Relaxed point defects in BaSeTe (Cc)

Each is one defect in a periodic cell, named by the atoms that it adds and removes. Nearby atoms may have rearranged, and its site needn't be the most stable one. Unless it was free, the lattice is the bulk crystal's, which may come from another functional.

One interstitial Se atom (Ba16Se17Te16, charge +1, atomic moments summing to 0.6 μB), relaxed in r2SCAN+rVV10:
49
Lattice="5.6626 0 8.5278 -4.5588 -10.1985 8.4359 4.5588 -10.1985 -8.4359" pbc="T T T"
Te 5.829 -10.994 -4.392
Se 3.748 -7.021 -3.997
Se 3.616 -12.298 -3.849
Ba 1.46 -15.662 -2.318
Ba 6.094 -8.417 -2.148
Ba 1.233 -5.698 -2.088
Te 3.57 -9.545 -0.208
Te 3.739 -4.451 -0.152
Te 3.752 -14.765 -0.055
Se 0.227 -17.42 0.242
Se 1.513 -13.375 0.19
Se 6.516 -10.72 0.288
Se 1.39 -8.196 0.348
Se 1.459 -3.169 0.263
Ba -0.976 -14.749 2.04
Ba 3.91 -12.067 2.117
Ba -1.045 -4.505 2.052
Ba 4.124 -17.393 2.183
Ba 3.958 -7.062 2.175
Ba 8.961 -9.592 2.278
Te 6.528 -13.266 3.846
Te 1.499 -15.983 4.018
Te 1.353 -10.823 4.021
Te 1.487 -5.641 4.002
Te 6.464 -8.251 4.113
Se 4.348 -14.651 4.401
Se -0.731 -7.01 4.43
Se -0.838 -12.233 4.467
Se 4.243 -9.606 4.522
Se 4.327 -4.512 4.589
Ba 1.811 -8.191 6.313
Ba 1.724 -13.339 6.351
Ba -3.38 -10.967 6.36
Ba 6.756 -10.826 6.412
Ba 1.731 -3.223 6.482
Te 3.888 -16.466 7.344
Te -0.571 -9.841 8.084
Te 4.275 -12.177 8.287
Te 4.314 -7.08 8.253
Te 4.189 -1.869 8.351
Se 1.906 -15.818 8.836
Se 2.059 -10.806 8.766
Se 2.07 -5.785 8.772
Se -2.771 -9.239 9.299
Ba -0.604 -12.166 10.684
Ba 4.504 -9.584 10.669
Te 2.015 -13.443 12.41
Te 1.976 -8.324 12.696
Se -0.277 -9.645 13.043

Ba in place of one Te atom (Ba17Se16Te15, charge +2), relaxed in r2SCAN+rVV10:
48
Lattice="5.6626 0 8.5278 -4.5588 -10.1985 8.4359 4.5588 -10.1985 -8.4359" pbc="T T T"
Ba 3.638 -9.635 -6.229
Te 6.016 -10.901 -4.124
Se 3.779 -12.284 -3.992
Se 3.812 -7.325 -3.612
Ba 1.291 -15.881 -1.993
Ba 3.679 -10.585 -1.347
Te 3.752 -14.359 -0.179
Se 1.605 -8.525 -0.067
Te 3.217 -4.184 -0.115
Se 1.557 -12.912 0.058
Se 1.571 -18.411 0.36
Se 6.298 -10.488 0.452
Se 1.096 -2.77 0.474
Ba 4.024 -6.977 1.805
Ba 4.142 -17.146 2.099
Ba -0.881 -9.579 2.223
Ba -1.163 -14.606 2.251
Ba 3.88 -12.215 2.422
Te 1.375 -5.797 3.677
Te 6.595 -8.28 3.926
Te 1.332 -16.098 4.023
Se 4.129 -9.302 3.987
Te 6.451 -13.362 4.213
Te 1.373 -10.988 4.324
Se 4.289 -4.704 4.329
Se -0.93 -12.199 4.607
Se -0.772 -7.028 4.562
Se 4.236 -14.741 4.662
Ba 1.9 -3.555 6.214
Ba 5.794 -10.601 6.348
Ba 1.798 -8.188 6.309
Ba 6.787 -5.829 6.342
Ba 2.309 -18.396 6.383
Ba 1.482 -13.586 6.514
Te -0.791 -9.567 8.151
Te 3.921 -1.703 8.274
Te 4.465 -7.185 8.355
Te 4.483 -17.169 8.543
Te 3.841 -12.145 8.526
Se 2.068 -5.864 8.584
Se 2.106 -16.001 8.682
Se 1.873 -10.495 8.989
Ba -0.605 -11.987 10.645
Ba 4.346 -4.495 10.569
Te 1.862 -13.376 12.535
Te 2.173 -8.127 12.489
Se -0.094 -9.467 12.817
Ba 2.209 -10.742 14.888

Ba in place of one Se atom (Ba17Se15Te16, charge +2), loosely relaxed in r2SCAN+rVV10:
48
Lattice="5.6626 0 8.5278 -4.5588 -10.1985 8.4359 4.5588 -10.1985 -8.4359" pbc="T T T"
Te 5.719 -10.991 -4.605
Se 3.867 -7.012 -4.164
Se 3.524 -12.267 -3.906
Ba 6.231 -8.186 -2.066
Ba 1.354 -5.711 -2.137
Te 3.565 -9.481 -0.349
Te 4.025 -4.554 -0.278
Te 3.707 -14.837 -0.187
Se 6.448 -10.882 -0.044
Se 1.478 -13.479 0.137
Se 1.382 -8.175 0.322
Se 1.747 -3.382 0.292
Ba 1.318 -18.365 1.933
Ba -0.978 -4.468 1.871
Ba 3.858 -12.082 1.983
Ba -1.097 -14.648 2.099
Ba 3.94 -7.02 2.154
Ba 4.872 -16.884 2.343
Ba 8.266 -9.981 2.408
Te 6.572 -13.283 3.801
Te 1.276 -10.738 3.832
Te 1.575 -15.763 3.991
Te 1.312 -5.774 3.97
Se -1.079 -6.855 4.203
Te 6.206 -8.281 4.314
Se -0.775 -12.267 4.416
Se 4.285 -14.473 4.511
Se 4.286 -4.507 4.489
Se 4.054 -9.776 4.562
Ba 6.822 -15.759 6.281
Ba 1.849 -13.135 6.315
Ba 1.603 -8.25 6.317
Ba 1.737 -3.228 6.26
Ba -2.905 -11.159 6.544
Ba 6.631 -10.893 6.521
Te 4.381 -7.125 8.044
Te 4.273 -1.768 8.119
Te 4.43 -17.503 8.272
Te -0.898 -9.189 8.364
Te 4.166 -12.068 8.482
Se 2.244 -5.645 8.459
Se 1.854 -10.701 8.609
Se 2.234 -16.139 8.846
Ba -0.482 -12.049 10.564
Ba 4.31 -9.456 10.646
Te 1.945 -13.359 12.498
Se -0.674 -9.344 12.677
Te 1.828 -8.636 13.027

Ba in place of one Se atom (Ba17Se15Te16, charge -2), relaxed in r2SCAN+rVV10:
48
Lattice="5.6626 0 8.5278 -4.5588 -10.1985 8.4359 4.5588 -10.1985 -8.4359" pbc="T T T"
Te 5.95 -10.835 -4.505
Se 3.619 -7.171 -4.197
Se 3.406 -12.264 -3.958
Ba 1.369 -5.641 -2.111
Ba 6.373 -8.207 -2.001
Te 3.693 -14.793 -0.184
Te 3.736 -9.57 -0.229
Te 4.034 -4.552 -0.166
Se 6.256 -10.891 0.037
Se 1.431 -13.446 0.215
Se 1.344 -8.214 0.242
Se 1.232 -3.15 0.158
Ba 1.412 -18.341 2.013
Ba -1.074 -4.522 2.011
Ba 3.918 -12.134 2.098
Ba 3.952 -7.063 2.155
Ba 4.757 -16.933 2.295
Ba 8.364 -10.017 2.309
Te 1.333 -10.776 3.924
Te 6.642 -13.271 3.983
Te 1.444 -5.66 3.967
Te 1.585 -15.781 4.075
Te 6.381 -8.237 4.256
Se -0.923 -6.94 4.326
Se -0.824 -12.263 4.355
Se 4.045 -14.606 4.464
Se 4.122 -9.678 4.531
Se 4.292 -4.458 4.452
Ba 6.787 -15.809 6.319
Ba 1.671 -8.211 6.312
Ba 1.743 -3.139 6.299
Ba 1.769 -13.208 6.357
Ba -3.081 -10.929 6.385
Ba 6.721 -10.815 6.546
Te 4.406 -7.057 8.142
Te 4.477 -1.976 8.21
Te 4.72 -17.713 8.322
Te -0.891 -9.201 8.313
Te 4.201 -12.127 8.427
Se 2.121 -5.62 8.454
Se 1.846 -15.944 8.595
Se 1.905 -10.71 8.61
Ba 4.449 -14.856 10.543
Ba -0.573 -12.074 10.472
Ba 4.455 -9.495 10.613
Te 1.964 -13.309 12.423
Se -0.689 -9.506 12.628
Te 2.074 -8.419 12.785

Te in place of one Ba atom (Ba15Se16Te17, charge +2), relaxed in r2SCAN+rVV10:
48
Lattice="5.6626 0 8.5278 -4.5588 -10.1985 8.4359 4.5588 -10.1985 -8.4359" pbc="T T T"
Te 3.74 -8.971 -6.321
Te 5.444 -10.849 -4.604
Se 3.857 -6.931 -4.27
Se 3.635 -12.476 -3.714
Ba 6.188 -8.232 -2.166
Ba 1.219 -5.835 -2.246
Ba 1.198 -15.951 -2.122
Te 3.536 -9.457 -0.311
Te 3.749 -14.765 -0.231
Te 3.679 -4.556 -0.236
Se 1.501 -13.425 0.081
Se 6.381 -10.828 0.051
Se 1.366 -3.345 0.075
Se 1.324 -8.161 0.246
Se 1.478 -18.377 0.496
Te 8.77 -11.465 0.689
Ba 3.97 -12.145 2.041
Ba -0.981 -14.482 2.058
Ba 4.001 -7.082 2.143
Ba -1.031 -4.544 2.091
Ba 4.22 -17.246 2.185
Te 6.725 -8.474 3.821
Te 1.626 -15.813 3.897
Te 1.387 -10.864 3.936
Te 6.531 -13.434 3.998
Te 1.491 -5.749 4.051
Se 4.411 -9.633 4.305
Se -0.861 -12.115 4.541
Se -0.8 -6.982 4.451
Se 4.277 -14.729 4.633
Se 4.36 -4.481 4.562
Ba 1.678 -13.343 6.378
Ba 6.736 -10.883 6.38
Ba 1.647 -8.347 6.352
Ba 1.851 -3.182 6.423
Te 4.247 -7.077 8.137
Te 4.076 -11.939 8.288
Te -1.013 -9.639 8.276
Te 4.155 -17.268 8.37
Se 2.097 -5.635 8.707
Se 2.029 -15.869 8.814
Se 1.812 -10.721 8.839
Ba -0.753 -12.223 10.634
Ba 4.466 -9.493 10.688
Te 1.985 -13.323 12.396
Te 1.857 -8.48 12.729
Se -0.465 -9.686 12.931
Ba 2.076 -11.011 14.971

Te in place of one Ba atom (Ba15Se16Te17, charge -2), relaxed in r2SCAN+rVV10:
48
Lattice="5.6626 0 8.5278 -4.5588 -10.1985 8.4359 4.5588 -10.1985 -8.4359" pbc="T T T"
Te 3.704 -8.991 -6.385
Te 5.596 -10.793 -4.532
Se 3.797 -7.032 -4.302
Se 3.758 -12.41 -3.662
Ba 1.161 -10.753 -2.137
Ba 6.335 -8.226 -2.118
Ba 1.179 -15.931 -2.01
Te 3.593 -4.576 -0.352
Te 3.824 -9.621 -0.298
Te 3.786 -14.624 -0.164
Se 6.179 -10.85 -0.14
Se 1.21 -8.265 0.106
Se 1.642 -18.467 0.22
Se 1.446 -13.308 0.177
Se 1.034 -2.885 0.391
Te 8.999 -11.622 0.519
Ba 4.102 -17.199 2.134
Ba -1.044 -14.506 2.103
Ba 3.875 -7.155 2.084
Ba 4.064 -12.044 2.165
Ba -1.085 -9.588 2.162
Ba -1.179 -4.486 2.208
Te 6.779 -8.96 3.369
Te 1.512 -15.859 3.959
Te 1.561 -10.692 4.129
Te 1.395 -5.774 4.053
Te 6.516 -13.352 4.167
Se -1.029 -12.083 4.43
Se 4.241 -4.656 4.42
Se -0.927 -7.068 4.518
Se 4.242 -14.691 4.59
Se 4.007 -9.508 4.567
Ba 6.804 -6.041 6.131
Ba 1.592 -13.299 6.377
Ba -3.403 -10.831 6.43
Ba 1.947 -3.224 6.416
Ba 1.761 -8.156 6.517
Te 4.246 -12.12 8.21
Te -0.738 -9.664 8.268
Te 4.407 -6.988 8.388
Te 4.177 -17.201 8.492
Se 1.601 -15.876 8.572
Se 1.956 -5.588 8.731
Se 2.013 -10.841 8.817
Ba -0.66 -12.297 10.597
Te 2.06 -13.367 12.603
Te 1.906 -8.356 12.583
Se -0.397 -9.69 12.883

Te in place of one Ba atom (Ba15Se16Te17, charge -4), loosely relaxed in r2SCAN+rVV10:
48
Lattice="5.6626 0 8.5278 -4.5588 -10.1985 8.4359 4.5588 -10.1985 -8.4359" pbc="T T T"
Te 4.084 -8.783 -6.488
Te 5.815 -10.617 -4.646
Se 3.442 -12.25 -4.031
Se 3.473 -6.669 -3.472
Ba 1.203 -15.865 -2.133
Ba 6.156 -8.343 -2.016
Te 3.818 -14.765 -0.198
Te 3.667 -9.661 -0.149
Te 3.626 -4.514 -0.097
Se 1.448 -18.404 0.098
Se 6.529 -10.971 0.089
Se 1.189 -13.369 0.195
Se 1.34 -8.292 0.182
Se 1.415 -3.117 0.359
Ba 4.072 -12.235 2.137
Ba 4.034 -17.282 2.176
Ba -1.119 -9.701 2.195
Ba 4.108 -7.176 2.23
Ba -1.079 -14.788 2.258
Te 7.33 -8.184 3.906
Te 1.418 -5.802 3.928
Te 6.659 -13.344 4.12
Te 1.645 -10.8 4.109
Te 1.587 -15.917 4.177
Se -0.869 -12.168 4.447
Se 4.204 -9.602 4.39
Se -0.927 -7.101 4.399
Se 4.229 -4.527 4.407
Se 4.005 -14.763 4.516
Ba 1.615 -3.164 6.213
Ba -3.292 -10.822 6.425
Ba 6.765 -10.722 6.365
Ba 1.803 -8.228 6.372
Ba 1.666 -13.308 6.473
Ba 6.572 -5.578 6.599
Te 4.236 -2.046 8.135
Te 4.222 -17.241 8.254
Te 4.416 -12.273 8.347
Te -0.615 -9.685 8.31
Te 4.265 -7.17 8.435
Se 1.771 -5.686 8.597
Se 1.961 -15.968 8.745
Se 1.814 -10.829 8.723
Ba 4.474 -4.519 10.601
Ba -0.579 -12.14 10.676
Te 2.006 -13.356 12.573
Te 1.959 -8.349 12.614
Se -0.709 -9.608 12.805

Te in place of one Ba atom (Ba15Se16Te17, charge +1, atomic moments summing to 0.6 μB), relaxed in r2SCAN+rVV10:
48
Lattice="5.6626 0 8.5278 -4.5588 -10.1985 8.4359 4.5588 -10.1985 -8.4359" pbc="T T T"
Te 3.681 -8.913 -6.264
Te 5.485 -10.828 -4.621
Se 3.819 -6.943 -4.231
Se 3.689 -12.435 -3.676
Ba 1.186 -15.936 -2.101
Ba 6.2 -8.257 -2.131
Te 3.655 -4.593 -0.277
Te 3.766 -14.712 -0.239
Te 3.573 -9.466 -0.239
Se 6.399 -10.903 -0.004
Se 1.358 -3.352 0.037
Se 1.525 -13.381 0.134
Se 1.333 -8.178 0.237
Se 1.552 -18.406 0.365
Te 8.804 -11.407 0.69
Ba -0.971 -14.501 2.104
Ba 4.017 -12.117 2.112
Ba -1.05 -4.482 2.102
Ba 4.15 -17.226 2.154
Ba 3.99 -7.092 2.18
Te 6.667 -8.703 3.678
Te 1.586 -15.847 3.971
Te 1.406 -10.852 3.979
Te 1.439 -5.751 4.026
Te 6.571 -13.376 4.057
Se 4.161 -9.63 4.449
Se -0.857 -6.995 4.436
Se -0.92 -12.113 4.534
Se 4.316 -4.508 4.488
Se 4.3 -14.696 4.579
Ba 6.824 -5.888 6.227
Ba 1.688 -13.332 6.382
Ba 6.749 -10.833 6.407
Ba 1.669 -8.298 6.356
Ba 1.88 -3.209 6.384
Te -0.912 -9.626 8.195
Te 4.239 -7.051 8.196
Te 4.155 -12.026 8.29
Te 4.156 -17.266 8.397
Se 2.088 -5.604 8.734
Se 2.015 -15.878 8.826
Se 1.905 -10.767 8.788
Ba -0.703 -12.204 10.572
Ba 4.476 -9.531 10.693
Te 1.993 -13.322 12.437
Te 1.841 -8.445 12.669
Se -0.474 -9.69 12.906
Ba 2.114 -10.945 14.983

Te in place of one Se atom (Ba16Se15Te17, charge -2), loosely relaxed in r2SCAN+rVV10:
48
Lattice="5.6626 0 8.5278 -4.5588 -10.1985 8.4359 4.5588 -10.1985 -8.4359" pbc="T T T"
Ba 3.379 -9.676 -6.204
Te 6.129 -10.807 -4.415
Se 3.496 -12.156 -3.988
Se 3.629 -7.041 -4.042
Ba 6.153 -8.267 -2.096
Te 3.684 -14.728 -0.21
Te 3.624 -9.59 -0.178
Te 3.68 -4.501 -0.225
Se 1.443 -3.16 0.23
Se 1.487 -13.362 0.277
Se 6.527 -10.793 0.3
Se 1.422 -8.214 0.283
Te 1.379 -18.344 0.391
Ba -1.117 -9.584 2.123
Ba -1.027 -4.536 2.124
Ba -1.035 -14.741 2.155
Ba 4.046 -12.166 2.196
Ba 4.015 -7.033 2.191
Ba 4.178 -17.236 2.265
Te 1.439 -10.813 3.999
Te 1.548 -15.91 4.072
Te 6.699 -13.305 4.055
Te 6.532 -8.269 4.129
Te 1.526 -5.684 4.051
Se 4.102 -14.658 4.438
Se -0.839 -12.14 4.423
Se -0.983 -7.012 4.392
Se 4.244 -4.448 4.438
Se 4.219 -9.602 4.495
Ba 1.658 -8.238 6.316
Ba 1.661 -3.144 6.332
Ba 6.725 -15.808 6.355
Ba 1.702 -13.348 6.36
Ba 6.758 -10.809 6.437
Ba 6.812 -5.687 6.377
Te 4.15 -17.255 8.235
Te -0.86 -9.616 8.19
Te 4.227 -7.053 8.219
Te 4.239 -12.18 8.308
Te 4.189 -1.943 8.29
Se 2.019 -10.81 8.706
Se 2.034 -5.685 8.73
Se 1.961 -15.858 8.783
Ba -0.515 -12.158 10.583
Te 2.046 -13.357 12.47
Te 2.139 -8.263 12.614
Se -0.532 -9.62 12.877
Ba 2.204 -10.854 14.815

Te in place of one Se atom (Ba16Se15Te17, charge -4), loosely relaxed in r2SCAN+rVV10:
48
Lattice="5.6626 0 8.5278 -4.5588 -10.1985 8.4359 4.5588 -10.1985 -8.4359" pbc="T T T"
Te 6.099 -10.791 -4.412
Se 3.482 -12.133 -3.979
Se 3.641 -7.069 -4.039
Ba 1.231 -5.679 -2.071
Ba 1.197 -10.722 -2.03
Ba 6.271 -8.239 -2.049
Te 3.731 -14.709 -0.183
Te 3.814 -4.504 -0.192
Te 3.828 -9.61 -0.102
Se 1.27 -8.227 0.202
Se 1.173 -3.139 0.151
Te 1.374 -18.443 0.264
Se 1.46 -13.376 0.255
Se 6.293 -10.788 0.25
Ba -1.093 -14.759 2.114
Ba -1.116 -9.59 2.097
Ba -1.137 -4.514 2.141
Ba 4.131 -17.258 2.218
Ba 3.992 -12.174 2.201
Ba 3.906 -7.016 2.154
Ba 8.99 -9.676 2.267
Te 1.497 -15.921 4.042
Te 1.432 -10.772 4.034
Te 6.632 -13.263 4.122
Te 6.49 -8.217 4.098
Te 1.469 -5.629 4.077
Se 4.108 -14.693 4.432
Se -0.825 -12.155 4.395
Se -1.003 -7.025 4.407
Se 4.224 -9.583 4.525
Se 4.216 -4.472 4.454
Ba -3.332 -10.851 6.293
Ba 6.754 -15.824 6.389
Ba 1.742 -13.36 6.374
Ba 1.746 -8.181 6.378
Ba 1.741 -3.094 6.413
Te -0.71 -9.648 8.218
Te 4.262 -17.244 8.302
Te 4.325 -12.189 8.287
Te 4.333 -7.031 8.319
Te 4.398 -1.97 8.305
Se 1.793 -15.884 8.648
Se 2.054 -10.864 8.678
Se 1.936 -5.701 8.681
Ba -0.564 -12.194 10.571
Te 2.02 -13.377 12.479
Te 2.116 -8.263 12.579
Se -0.519 -9.644 12.856

Te in place of one Se atom (Ba16Se15Te17, charge -3, atomic moments summing to 0.6 μB), loosely relaxed in r2SCAN+rVV10:
48
Lattice="5.6626 0 8.5278 -4.5588 -10.1985 8.4359 4.5588 -10.1985 -8.4359" pbc="T T T"
Te 6.095 -10.8 -4.416
Se 3.486 -12.141 -3.971
Se 3.635 -7.069 -4.043
Ba 6.232 -8.257 -2.076
Ba 1.204 -5.676 -2.104
Ba 1.175 -10.737 -2.046
Te 3.725 -14.721 -0.202
Te 3.804 -4.513 -0.225
Te 3.796 -9.619 -0.124
Se 1.327 -8.231 0.227
Se 1.247 -3.155 0.198
Se 1.455 -13.372 0.273
Se 6.366 -10.801 0.276
Te 1.358 -18.406 0.352
Ba -1.081 -14.75 2.128
Ba -1.115 -9.585 2.104
Ba -1.111 -4.52 2.149
Ba 4.148 -17.242 2.244
Ba 4.007 -12.176 2.202
Ba 3.917 -7.035 2.169
Ba 8.975 -9.696 2.293
Te 1.434 -10.773 4.022
Te 1.497 -15.924 4.051
Te 6.643 -13.271 4.112
Te 6.488 -8.227 4.105
Te 1.484 -5.631 4.071
Se 4.11 -14.688 4.436
Se -0.828 -12.148 4.396
Se -0.997 -7.022 4.401
Se 4.222 -4.464 4.445
Se 4.22 -9.592 4.522
Ba 1.741 -13.343 6.348
Ba -3.365 -10.847 6.267
Ba 1.728 -8.181 6.35
Ba 6.761 -15.814 6.368
Ba 1.733 -3.098 6.392
Te -0.757 -9.631 8.187
Te 4.243 -17.253 8.253
Te 4.3 -12.185 8.288
Te 4.316 -7.037 8.288
Te 4.386 -1.973 8.296
Se 1.821 -15.883 8.715
Se 2.017 -10.839 8.703
Se 1.964 -5.69 8.698
Ba -0.56 -12.184 10.575
Te 2.026 -13.366 12.473
Te 2.124 -8.257 12.591
Se -0.531 -9.642 12.852

Se in place of one Ba atom (Ba15Se17Te16, charge +2), relaxed in r2SCAN+rVV10:
48
Lattice="5.6626 0 8.5278 -4.5588 -10.1985 8.4359 4.5588 -10.1985 -8.4359" pbc="T T T"
Se 3.677 -8.959 -6.326
Te 5.336 -10.775 -4.687
Se 3.838 -6.943 -4.282
Se 3.647 -12.456 -3.705
Ba 1.246 -5.836 -2.281
Ba 6.183 -8.221 -2.184
Ba 1.172 -16.003 -2.075
Te 3.592 -9.47 -0.252
Te 3.747 -14.751 -0.248
Te 3.669 -4.562 -0.222
Se 6.457 -10.87 0.003
Se 1.505 -13.419 0.098
Se 1.373 -3.33 0.086
Se 1.349 -8.182 0.209
Se 1.476 -18.374 0.547
Te 8.813 -11.307 0.845
Ba -0.998 -14.495 2.052
Ba 3.999 -12.161 2.066
Ba -1.052 -4.516 2.095
Ba 4.204 -17.225 2.192
Ba 4.022 -7.082 2.16
Te 6.794 -8.534 3.757
Te 1.584 -15.821 3.888
Te 1.397 -10.859 3.941
Te 1.474 -5.769 4.025
Te 6.519 -13.471 4.061
Se 4.465 -9.623 4.307
Se -0.822 -6.979 4.436
Se -0.859 -12.101 4.53
Se 4.366 -4.478 4.54
Se 4.258 -14.764 4.662
Ba 1.666 -13.349 6.374
Ba 6.777 -10.867 6.401
Ba 1.637 -8.335 6.357
Ba 1.838 -3.202 6.364
Te 4.257 -7.056 8.123
Te 4.086 -11.95 8.262
Te -1.041 -9.598 8.256
Te 4.156 -17.379 8.475
Se 2.102 -5.621 8.687
Se 2.054 -15.926 8.817
Se 1.822 -10.733 8.801
Ba -0.774 -12.192 10.618
Ba 4.471 -9.495 10.666
Te 1.979 -13.298 12.39
Te 1.846 -8.498 12.712
Se -0.487 -9.679 12.91
Ba 2.046 -11.001 14.993

Se in place of one Ba atom (Ba15Se17Te16, charge -2), loosely relaxed in r2SCAN+rVV10:
48
Lattice="5.6626 0 8.5278 -4.5588 -10.1985 8.4359 4.5588 -10.1985 -8.4359" pbc="T T T"
Se 4.556 -10.67 -6.294
Se 3.482 -12.189 -4.203
Te 6.118 -10.702 -4.099
Se 3.577 -6.845 -3.884
Ba 6.223 -8.08 -1.969
Te 3.555 -14.799 -0.23
Te 3.449 -9.367 -0.242
Te 3.692 -4.585 -0.132
Se 6.157 -10.84 0.02
Se 1.422 -13.278 0.15
Te 8.545 -11.775 0.163
Se 1.475 -3.236 0.203
Se 1.277 -8.054 0.411
Se 1.226 -18.946 0.749
Ba -1.036 -4.544 2.004
Ba -1.018 -14.667 2.141
Ba 3.969 -12.108 2.097
Ba 4.129 -17.343 2.183
Ba -1.107 -9.618 2.232
Ba 4.303 -7.047 2.304
Te 6.719 -13.245 3.897
Te 7.162 -8.248 3.893
Te 1.648 -15.902 3.954
Te 1.521 -5.709 3.975
Te 1.575 -10.789 4.083
Se 3.997 -14.653 4.37
Se 4.082 -9.558 4.393
Se -0.835 -6.929 4.403
Se -0.964 -12.132 4.455
Se 4.246 -4.456 4.544
Ba 6.609 -15.724 6.265
Ba 6.664 -10.69 6.253
Ba 1.617 -8.256 6.333
Ba 1.605 -13.349 6.365
Ba 6.774 -5.747 6.396
Ba 1.677 -3.262 6.388
Te 4.163 -12.048 8.266
Te -1.013 -9.651 8.252
Te 4.18 -7.138 8.254
Te 4.371 -17.355 8.429
Se 2.18 -15.844 8.713
Se 1.953 -5.722 8.706
Se 1.9 -10.777 8.766
Ba -0.63 -12.164 10.678
Te 2.054 -13.353 12.519
Te 2.072 -8.272 12.684
Se -0.337 -9.529 12.892
Ba 2.094 -10.906 14.909

Se in place of one Ba atom (Ba15Se17Te16, charge -4), loosely relaxed in r2SCAN+rVV10:
48
Lattice="5.6626 0 8.5278 -4.5588 -10.1985 8.4359 4.5588 -10.1985 -8.4359" pbc="T T T"
Se 3.924 -8.704 -6.737
Te 5.822 -10.674 -4.539
Se 3.635 -12.19 -3.898
Se 3.148 -6.977 -3.613
Ba 1.18 -15.914 -2.139
Ba 6.214 -8.35 -2.007
Te 3.68 -14.661 -0.172
Se 1.718 -18.475 -0.06
Te 3.755 -9.756 -0.125
Te 3.782 -4.549 -0.132
Se 1.227 -8.228 0.167
Se 1.104 -2.996 0.249
Se 1.384 -13.39 0.319
Se 6.229 -10.817 0.272
Ba 3.965 -17.29 2.126
Ba 3.941 -7.197 2.15
Ba -1.103 -14.847 2.218
Ba -1.03 -9.689 2.164
Ba 4.031 -12.223 2.28
Te 7.466 -8.528 3.333
Te 1.382 -5.706 3.976
Te 1.496 -16.017 4.157
Te 1.621 -10.719 4.189
Te 6.576 -13.313 4.252
Se -0.878 -12.163 4.383
Se -0.895 -7.073 4.446
Se 4.23 -4.57 4.408
Se 3.963 -14.834 4.474
Se 4.177 -9.471 4.489
Ba -3.385 -10.798 6.299
Ba 6.819 -10.618 6.308
Ba 1.633 -13.362 6.383
Ba 1.823 -8.133 6.426
Ba 1.707 -3.095 6.365
Ba 6.564 -5.47 6.657
Te -0.654 -9.705 8.144
Te 4.294 -17.312 8.277
Te 4.312 -12.248 8.252
Te 4.351 -1.905 8.313
Te 4.258 -7.043 8.524
Se 1.655 -15.923 8.624
Se 1.868 -5.655 8.737
Se 2.084 -10.896 8.788
Ba -0.68 -12.156 10.619
Ba 4.416 -4.363 10.706
Te 1.982 -13.368 12.489
Te 1.97 -8.304 12.463
Se -0.448 -9.639 12.873

Se in place of one Ba atom (Ba15Se17Te16, charge +1, atomic moments summing to 0.6 μB), loosely relaxed in r2SCAN+rVV10:
48
Lattice="5.6626 0 8.5278 -4.5588 -10.1985 8.4359 4.5588 -10.1985 -8.4359" pbc="T T T"
Se 3.597 -8.91 -6.283
Te 5.366 -10.77 -4.718
Se 3.793 -6.987 -4.28
Se 3.695 -12.418 -3.66
Ba 6.193 -8.268 -2.162
Ba 1.131 -10.828 -2.095
Ba 1.173 -15.993 -2.049
Te 3.766 -14.687 -0.25
Te 3.66 -4.597 -0.272
Te 3.627 -9.485 -0.191
Se 6.466 -10.92 -0.023
Se 1.384 -3.329 0.05
Se 1.523 -13.38 0.161
Se 1.367 -8.2 0.215
Se 1.586 -18.422 0.359
Te 8.847 -11.265 0.829
Ba 4.139 -17.218 2.14
Ba -1.005 -14.515 2.1
Ba 4.037 -12.122 2.137
Ba -1.073 -4.433 2.108
Ba 3.995 -7.078 2.186
Te 6.645 -8.713 3.688
Te 1.533 -15.877 3.946
Te 1.377 -10.861 3.984
Te 1.417 -5.75 3.999
Te 6.541 -13.422 4.123
Se -0.863 -6.985 4.429
Se -0.902 -12.121 4.533
Se 4.238 -9.603 4.476
Se 4.322 -4.501 4.488
Se 4.275 -14.755 4.605
Ba 6.856 -5.888 6.202
Ba 1.704 -8.274 6.347
Ba 1.868 -3.197 6.338
Ba 1.697 -13.35 6.374
Te -0.886 -9.602 8.138
Te 4.263 -7.012 8.202
Te 4.173 -12.036 8.275
Te 4.155 -17.398 8.517
Se 2.097 -5.581 8.709
Se 2.047 -15.939 8.836
Se 1.922 -10.773 8.757
Ba -0.733 -12.164 10.545
Ba 4.476 -9.523 10.67
Te 1.955 -13.294 12.424
Te 1.828 -8.46 12.652
Se -0.49 -9.686 12.878
Ba 2.088 -10.924 15.005

Se in place of one Ba atom (Ba15Se17Te16, charge -3, atomic moments summing to 0.6 μB), loosely relaxed in r2SCAN+rVV10:
48
Lattice="5.6626 0 8.5278 -4.5588 -10.1985 8.4359 4.5588 -10.1985 -8.4359" pbc="T T T"
Se 4.037 -8.668 -6.689
Te 5.662 -10.735 -4.549
Se 3.607 -12.306 -3.794
Se 3.436 -6.791 -3.54
Ba 6.265 -8.343 -2.001
Te 3.688 -14.676 -0.203
Te 3.748 -9.731 -0.199
Se 1.687 -18.473 -0.062
Te 3.792 -4.539 -0.112
Se 1.229 -8.235 0.139
Se 1.382 -13.392 0.239
Se 6.208 -10.833 0.238
Se 1.101 -3.035 0.244
Ba 3.974 -17.274 2.101
Ba 3.925 -7.206 2.136
Ba -1.099 -14.785 2.197
Ba 3.976 -12.201 2.21
Ba -1.057 -9.67 2.167
Te 7.627 -8.378 3.495
Te 1.354 -5.738 3.997
Te 1.523 -15.959 4.134
Te 6.58 -13.279 4.138
Te 1.595 -10.733 4.155
Se -0.96 -12.167 4.384
Se 4.134 -9.534 4.431
Se 4.199 -4.608 4.425
Se 4.046 -14.777 4.497
Se -0.931 -7.092 4.465
Ba -3.399 -10.82 6.309
Ba 6.774 -10.658 6.342
Ba 6.821 -15.893 6.37
Ba 1.624 -13.335 6.397
Ba 1.801 -8.183 6.423
Ba 1.778 -3.142 6.406
Ba 6.628 -5.483 6.631
Te -0.69 -9.721 8.184
Te 4.301 -17.294 8.33
Te 4.277 -12.224 8.26
Te 4.348 -1.874 8.365
Te 4.271 -7.066 8.461
Se 1.676 -15.933 8.63
Se 1.868 -5.688 8.716
Se 2.054 -10.881 8.808
Ba -0.721 -12.177 10.654
Ba 4.435 -4.43 10.663
Te 1.963 -13.377 12.488
Te 1.902 -8.331 12.465
Se -0.466 -9.648 12.86
